Relaxed structures: Pmmn TaNi3(001) on Pm-3m ThRh3(100)

4 cells of TaNi3(001) on 5 of ThRh3(100), with [100] along [010]; the film is strained by +1.5% and −2.5% in the plane and +0.7% along its normal. The learned potential PET-MAD placed the film on the substrate, for up to three pairs of terminations. DFT then relaxed up to 6 Å on each side of the interface, with the rest of the substrate held and the rest of the film rigid, and the same atoms of each slab alone.

The interface (72 Ni, 45 Rh, 24 Ta and 15 Th atoms), relaxed in r2SCAN+rVV10:
156
Lattice="4.0949 0 0 0 20.4743 0 0 0 38.4" pbc="T T F"
Th 0.003 -0.001 7.216
Th 0.003 4.094 7.216
Th 0.003 8.189 7.216
Th 0.003 12.284 7.216
Th 0.003 16.379 7.216
Rh 2.05 2.041 7.395
Rh 2.05 6.136 7.395
Rh 2.05 10.231 7.395
Rh 2.05 14.326 7.395
Rh 2.05 18.421 7.395
Rh 0.001 2.049 9.258
Rh 2.049 4.091 9.258
Rh 0.001 6.144 9.258
Rh 2.049 8.185 9.258
Rh 0.001 10.239 9.258
Rh 2.049 12.28 9.258
Rh 0.001 14.334 9.258
Rh 2.049 16.375 9.258
Rh 0.001 18.429 9.258
Rh 2.049 20.47 9.258
Th 4.094 0 11.31
Rh 2.048 2.049 11.33
Th 4.094 4.095 11.31
Rh 2.048 6.144 11.33
Th 4.094 8.19 11.31
Rh 2.048 10.239 11.33
Th 4.094 12.285 11.31
Rh 2.048 14.334 11.33
Th 4.094 16.38 11.31
Rh 2.048 18.428 11.33
Rh 0 6.152 13.311
Rh 2.047 8.255 13.342
Rh 2.047 12.286 13.321
Rh 2.047 16.318 13.34
Rh 0 18.423 13.312
Rh 2.047 0.03 13.377
Rh 4.094 2.048 13.44
Rh 2.047 4.068 13.373
Rh 0 10.235 13.375
Rh 0 14.336 13.374
Rh 2.047 6.191 15.079
Rh 2.047 18.382 15.086
Rh 2.047 2.051 15.279
Rh 2.047 10.203 15.312
Th 4.094 12.289 15.325
Rh 2.047 14.37 15.318
Th 0 4.241 15.498
Th 0 8.104 15.508
Th 0 16.471 15.497
Th 0 20.336 15.506
Rh 4.094 2.059 17.14
Rh 0 10.264 17.177
Rh 0.001 14.326 17.177
Rh 2.047 6.037 17.638
Rh 2.047 8.674 17.584
Rh 2.048 15.933 17.571
Rh 2.047 18.562 17.644
Rh 2.047 0.634 17.669
Rh 2.047 3.49 17.663
Rh 2.047 12.288 17.734
Ni 4.094 5.86 19.099
Ni 0 8.537 19.128
Ni 0 16.072 19.12
Ni 0 18.747 19.103
Ni 4.094 0.719 19.274
Ni 4.094 3.411 19.27
Ni 4.094 11.13 19.334
Ni 4.094 13.477 19.336
Ni 2.047 9.817 19.826
Ni 2.047 14.793 19.819
Ni 2.047 4.685 19.879
Ta 2.047 7.234 19.938
Ta 2.047 17.371 19.941
Ni 2.047 19.92 19.885
Ta 2.047 2.066 19.955
Ta 2.047 12.305 20.214
Ta 4.094 4.651 21.404
Ta 4.094 9.746 21.394
Ta 4.094 14.864 21.391
Ta 4.094 19.957 21.408
Ni 4.094 2.067 21.523
Ni 4.094 7.206 21.495
Ni 4.094 17.403 21.497
Ni 4.094 12.305 21.67
Ni 2.047 0.802 22.24
Ni 2.047 3.334 22.238
Ni 2.047 5.946 22.223
Ni 2.047 8.442 22.239
Ni 2.047 16.165 22.24
Ni 2.047 18.662 22.225
Ni 2.047 10.991 22.31
Ni 2.047 13.62 22.309
Ni 4.094 0.779 23.674
Ni 4.094 3.357 23.673
Ni 4.094 5.907 23.669
Ni 4.094 8.472 23.669
Ni 4.094 11.001 23.717
Ni 4.094 13.609 23.716
Ni 4.094 16.137 23.669
Ni 4.094 18.702 23.67
Ni 2.047 4.627 24.392
Ni 2.047 9.745 24.392
Ni 2.047 14.864 24.392
Ni 2.047 19.983 24.392
Ta 2.047 2.068 24.542
Ta 2.047 7.186 24.542
Ta 2.047 12.305 24.542
Ta 2.047 17.423 24.542
Ta 4.094 4.627 25.907
Ta 4.094 9.745 25.907
Ta 4.094 14.864 25.907
Ta 4.094 19.983 25.907
Ni 4.094 2.067 26.057
Ni 4.094 7.186 26.057
Ni 4.094 12.305 26.057
Ni 4.094 17.423 26.057
Ni 2.048 0.805 26.759
Ni 2.046 3.329 26.76
Ni 2.048 5.924 26.759
Ni 2.046 8.448 26.76
Ni 2.048 11.042 26.759
Ni 2.046 13.566 26.76
Ni 2.048 16.161 26.759
Ni 2.046 18.685 26.76
Ni 0.001 0.768 28.193
Ni 0.001 3.365 28.194
Ni 0.001 5.887 28.193
Ni 0.001 8.484 28.194
Ni 0.001 11.005 28.193
Ni 0.001 13.602 28.194
Ni 0.001 16.124 28.193
Ni 0.001 18.721 28.194
Ni 2.049 4.627 28.864
Ni 2.049 9.746 28.864
Ni 2.049 14.864 28.864
Ni 2.049 19.983 28.864
Ta 2.048 2.068 29.07
Ta 2.048 7.187 29.07
Ta 2.048 12.306 29.07
Ta 2.048 17.424 29.07
Ta 0.003 4.627 30.395
Ta 0.003 9.746 30.395
Ta 0.003 14.864 30.395
Ta 0.003 19.983 30.395
Ni 0 2.066 30.562
Ni 0 7.185 30.562
Ni 0 12.303 30.562
Ni 0 17.422 30.562
Ni 2.047 0.807 31.216
Ni 2.048 3.327 31.215
Ni 2.047 5.926 31.216
Ni 2.048 8.445 31.215
Ni 2.047 11.045 31.216
Ni 2.048 13.564 31.215
Ni 2.047 16.163 31.216
Ni 2.048 18.683 31.215

The strained slab of Pmmn TaNi3(001) alone (72 Ni and 24 Ta atoms), relaxed in r2SCAN+rVV10:
96
Lattice="4.0949 0 0 0 20.4743 0 0 0 25.6" pbc="T T F"
Ni 4.094 0.79 6.776
Ni 4.094 3.353 6.776
Ni 4.094 5.908 6.776
Ni 4.094 8.472 6.776
Ni 4.094 11.027 6.776
Ni 4.094 13.59 6.776
Ni 4.094 16.145 6.776
Ni 4.094 18.709 6.776
Ni 2.047 4.631 7.397
Ni 2.047 9.749 7.397
Ni 2.047 14.868 7.397
Ni 2.047 19.986 7.397
Ta 2.047 2.071 7.645
Ta 2.047 7.19 7.645
Ta 2.047 12.308 7.645
Ta 2.047 17.427 7.645
Ta 4.094 4.631 8.915
Ta 4.094 9.749 8.915
Ta 4.094 14.868 8.915
Ta 4.094 19.986 8.915
Ni 4.094 2.071 9.17
Ni 4.094 7.19 9.17
Ni 4.094 12.309 9.17
Ni 4.094 17.427 9.17
Ni 2.046 0.8 9.824
Ni 2.046 3.343 9.823
Ni 2.046 5.919 9.824
Ni 2.046 8.462 9.823
Ni 2.046 11.037 9.824
Ni 2.046 13.58 9.823
Ni 2.046 16.156 9.824
Ni 2.046 18.699 9.823
Ni 4.094 0.773 11.257
Ni 4.094 3.37 11.257
Ni 4.094 5.891 11.257
Ni 4.094 8.489 11.257
Ni 4.094 11.01 11.257
Ni 4.094 13.607 11.257
Ni 4.094 16.129 11.257
Ni 4.094 18.726 11.257
Ni 2.046 4.631 11.968
Ni 2.046 9.749 11.968
Ni 2.046 14.868 11.968
Ni 2.046 19.986 11.968
Ta 2.046 2.072 12.118
Ta 2.046 7.19 12.118
Ta 2.046 12.309 12.118
Ta 2.046 17.427 12.118
Ta 4.093 4.631 13.483
Ta 4.093 9.749 13.483
Ta 4.093 14.868 13.483
Ta 4.093 19.987 13.483
Ni 4.093 2.071 13.633
Ni 4.093 7.19 13.633
Ni 4.093 12.309 13.633
Ni 4.093 17.427 13.633
Ni 2.047 0.809 14.335
Ni 2.046 3.333 14.336
Ni 2.047 5.928 14.335
Ni 2.046 8.452 14.336
Ni 2.047 11.046 14.335
Ni 2.046 13.57 14.336
Ni 2.047 16.165 14.335
Ni 2.046 18.689 14.336
Ni 0 0.772 15.769
Ni 0 3.369 15.77
Ni 0 5.891 15.769
Ni 0 8.488 15.77
Ni 0 11.009 15.769
Ni 0 13.606 15.77
Ni 0 16.128 15.769
Ni 0 18.725 15.77
Ni 2.048 4.631 16.441
Ni 2.048 9.749 16.441
Ni 2.048 14.868 16.441
Ni 2.048 19.987 16.441
Ta 2.047 2.072 16.646
Ta 2.047 7.191 16.646
Ta 2.047 12.309 16.646
Ta 2.047 17.428 16.646
Ta 0.002 4.631 17.971
Ta 0.002 9.75 17.971
Ta 0.002 14.868 17.971
Ta 0.002 19.987 17.971
Ni 0 2.07 18.138
Ni 0 7.189 18.138
Ni 0 12.307 18.138
Ni 0 17.426 18.138
Ni 2.046 0.811 18.792
Ni 2.047 3.331 18.791
Ni 2.046 5.93 18.792
Ni 2.047 8.449 18.791
Ni 2.046 11.049 18.792
Ni 2.047 13.568 18.791
Ni 2.046 16.167 18.792
Ni 2.047 18.686 18.791

The interface (72 Ni, 45 Rh, 24 Ta and 15 Th atoms), relaxed in r2SCAN+rVV10:
156
Lattice="4.0949 0 0 0 20.4743 0 0 0 38.4" pbc="T T F"
Rh 4.09 2.045 7.066
Rh 2.05 4.077 7.065
Rh 4.09 6.14 7.066
Rh 2.05 8.172 7.065
Rh 4.09 10.235 7.066
Rh 2.05 12.267 7.065
Rh 4.09 14.33 7.066
Rh 2.05 16.362 7.065
Rh 4.09 18.425 7.066
Rh 2.05 20.457 7.065
Th 0.001 -0.002 8.924
Th 0.001 4.093 8.924
Th 0.001 8.188 8.924
Th 0.001 12.283 8.924
Th 0.001 16.378 8.924
Rh 2.047 2.044 8.997
Rh 2.047 6.139 8.997
Rh 2.047 10.234 8.997
Rh 2.047 14.329 8.997
Rh 2.047 18.424 8.997
Rh 0.001 2.046 11.002
Rh 2.046 4.089 11.002
Rh 0.001 6.141 11.002
Rh 2.046 8.184 11.002
Rh 0.001 10.235 11.002
Rh 2.046 12.278 11.002
Rh 0.001 14.33 11.002
Rh 2.046 16.373 11.002
Rh 0.001 18.425 11.002
Rh 2.046 20.468 11.002
Rh 2.048 2.034 13.02
Th 0.001 4.082 13.026
Rh 2.049 6.136 13.008
Th 0.001 8.193 13.043
Rh 2.049 10.232 13.016
Th 0.001 12.274 13.037
Rh 2.049 14.332 13.007
Th 0.001 16.387 13.032
Rh 2.048 18.429 13.026
Th 0.001 20.468 13.069
Rh 2.049 4.078 15.045
Rh 0.002 2.02 15.098
Rh 0.003 6.142 15.071
Rh 2.05 8.188 15.11
Rh 0.003 10.23 15.136
Rh 2.05 12.274 15.091
Rh 0.003 14.329 15.065
Rh 2.049 16.389 15.061
Rh 0.002 18.443 15.111
Rh 2.049 20.469 15.163
Rh 2.051 14.343 16.943
Rh 2.049 2.102 17.021
Rh 2.051 6.103 16.975
Rh 2.049 18.373 17.044
Th 0.004 4.112 17.081
Th 0.005 8.194 17.107
Rh 2.051 10.242 17.145
Th 0.005 12.266 17.094
Th 0.004 16.354 17.106
Th 0.005 0.003 17.248
Ni 2.062 3.902 19.238
Ni 2.064 6.517 19.314
Ni 2.062 8.983 19.323
Ni 2.062 11.608 19.309
Ni 2.064 14.089 19.303
Ni 2.063 16.695 19.263
Ni 2.065 1.335 19.355
Ni 2.065 19.264 19.36
Ni 0.016 10.297 19.818
Ni 0.016 5.188 19.99
Ni 0.016 15.412 20.026
Ta 0.017 2.598 20.148
Ta 0.017 17.995 20.14
Ni 0.017 0.061 20.163
Ta 0.017 7.729 20.286
Ta 0.017 12.873 20.268
Ta 2.064 5.182 21.487
Ta 2.065 10.298 21.461
Ta 2.064 15.413 21.503
Ta 2.065 0.063 21.582
Ni 2.065 2.627 21.689
Ni 2.064 7.742 21.743
Ni 2.064 12.853 21.734
Ni 2.065 17.971 21.691
Ni 0.018 1.378 22.402
Ni 0.017 3.891 22.368
Ni 0.017 6.452 22.412
Ni 0.017 9.037 22.4
Ni 0.017 11.564 22.393
Ni 0.017 14.137 22.41
Ni 0.017 16.709 22.372
Ni 0.018 19.219 22.401
Ni 2.065 1.338 23.837
Ni 2.065 3.917 23.809
Ni 2.065 6.44 23.832
Ni 2.065 9.041 23.826
Ni 2.065 11.556 23.823
Ni 2.065 14.153 23.832
Ni 2.065 16.681 23.812
Ni 2.065 19.259 23.837
Ni 0.018 0.061 24.536
Ni 0.018 5.18 24.536
Ni 0.018 10.298 24.536
Ni 0.018 15.417 24.536
Ta 0.018 2.62 24.686
Ta 0.018 7.739 24.686
Ta 0.018 12.858 24.686
Ta 0.018 17.976 24.686
Ta 2.065 0.061 26.05
Ta 2.065 5.18 26.05
Ta 2.065 10.298 26.05
Ta 2.065 15.417 26.05
Ni 2.065 2.62 26.201
Ni 2.065 7.739 26.201
Ni 2.065 12.857 26.201
Ni 2.065 17.976 26.201
Ni 0.019 1.358 26.903
Ni 0.017 3.882 26.904
Ni 0.019 6.476 26.903
Ni 0.017 9.001 26.904
Ni 0.019 11.595 26.903
Ni 0.017 14.119 26.904
Ni 0.019 16.714 26.903
Ni 0.017 19.238 26.904
Ni 2.066 1.321 28.337
Ni 2.066 3.918 28.337
Ni 2.066 6.439 28.337
Ni 2.066 9.037 28.337
Ni 2.066 11.558 28.337
Ni 2.066 14.155 28.337
Ni 2.066 16.677 28.337
Ni 2.066 19.274 28.337
Ni 0.019 0.061 29.008
Ni 0.019 5.18 29.008
Ni 0.019 10.298 29.008
Ni 0.019 15.417 29.008
Ta 0.019 2.621 29.213
Ta 0.019 7.74 29.213
Ta 0.019 12.858 29.213
Ta 0.019 17.977 29.213
Ta 2.068 0.061 30.538
Ta 2.068 5.18 30.538
Ta 2.068 10.298 30.538
Ta 2.068 15.417 30.538
Ni 2.066 2.619 30.706
Ni 2.066 7.737 30.706
Ni 2.066 12.856 30.706
Ni 2.066 17.975 30.706
Ni 0.018 1.36 31.359
Ni 0.019 3.88 31.359
Ni 0.018 6.479 31.359
Ni 0.019 8.998 31.359
Ni 0.018 11.597 31.359
Ni 0.019 14.117 31.359
Ni 0.018 16.716 31.359
Ni 0.019 19.235 31.359
